Relaxed surfaces of ThGeO4 (I41/amd)

Miller indices refer to the conventional cell with roughly a = 7.2 Å, c = 6.5 Å. A slab's termination, or an adsorbate's site, needn't be the most stable one. Unless it was free, the lattice is the bulk crystal's, which may come from another functional.

A (110) slab (4 Ge, 16 O and 4 Th atoms), relaxed in r2SCAN:
24
Lattice="6.0898 0 0 -2.5608 5.5252 0 0 0 25.1847" pbc="T T F"
O 4.133 0.596 7.784
O 0.676 2.167 7.784
Ge -0.64 1.381 8.633
Th 1.124 4.144 8.814
O -0.939 2.856 9.635
O 3.188 5.432 9.635
O 2.201 2.872 10.395
O 0.047 5.416 10.395
Ge 2.405 1.381 11.317
Th -1.921 4.144 11.303
O 1.008 0.895 12.25
O 3.802 1.868 12.25
O -0.273 3.657 12.934
O 2.521 4.631 12.934
Th -0.64 1.381 13.882
Ge 1.124 4.144 13.868
O 3.482 0.109 14.79
O 1.328 2.653 14.79
O 0.341 0.093 15.549
O 4.468 2.669 15.549
Th 2.405 1.381 16.371
Ge -1.921 4.144 16.551
O 2.853 3.358 17.401
O -0.604 4.93 17.401

A (100) slab (10 Ge, 40 O and 10 Th atoms), relaxed in r2SCAN with the first 16 atoms held:
60
Lattice="6.5561 0 0 0 7.2582 0 0 0 32.7756" pbc="T T F"
O 2.938 1.815 14.078
O 3.618 5.444 14.078
O 0.34 1.815 15.068
O 6.216 5.444 15.068
O 4.577 0.495 16.388
Th 2.459 1.815 16.388
Ge 5.737 1.815 16.388
O 4.577 3.134 16.388
O 1.979 4.124 16.388
Ge 0.82 5.444 16.388
Th 4.098 5.444 16.388
O 1.979 6.763 16.388
O 0.34 1.815 17.707
O 6.216 5.444 17.707
O 2.938 1.815 18.697
O 3.618 5.444 18.697
O 0.466 1.815 7.901
O 6.09 5.444 7.901
O 4.525 0.519 9.037
O 4.525 3.11 9.037
O 2.032 4.148 9.037
O 2.032 6.739 9.037
Ge 5.733 1.815 9.053
Ge 0.823 5.444 9.053
Th 2.347 1.815 9.171
Th 4.209 5.444 9.171
O 0.264 1.815 10.487
O 6.292 5.444 10.487
O 2.909 1.815 11.431
O 3.647 5.444 11.431
O 5.24 0.492 12.758
Th 0.797 1.815 12.763
Ge 4.084 1.815 12.751
O 5.24 3.138 12.758
O 1.316 4.121 12.758
Ge 2.472 5.444 12.751
Th 5.759 5.444 12.763
O 1.316 6.767 12.758
O 5.24 0.492 20.018
Th 0.797 1.815 20.013
Ge 4.084 1.815 20.025
O 5.24 3.138 20.018
O 1.316 4.121 20.018
Ge 2.472 5.444 20.025
Th 5.759 5.444 20.013
O 1.316 6.767 20.018
O 2.909 1.815 21.345
O 3.647 5.444 21.345
O 0.264 1.815 22.288
O 6.292 5.444 22.288
Th 2.347 1.815 23.605
Th 4.209 5.444 23.605
O 4.525 0.519 23.739
Ge 5.733 1.815 23.722
O 4.525 3.11 23.739
O 2.032 4.148 23.739
Ge 0.823 5.444 23.722
O 2.032 6.739 23.739
O 0.466 1.815 24.875
O 6.09 5.444 24.875
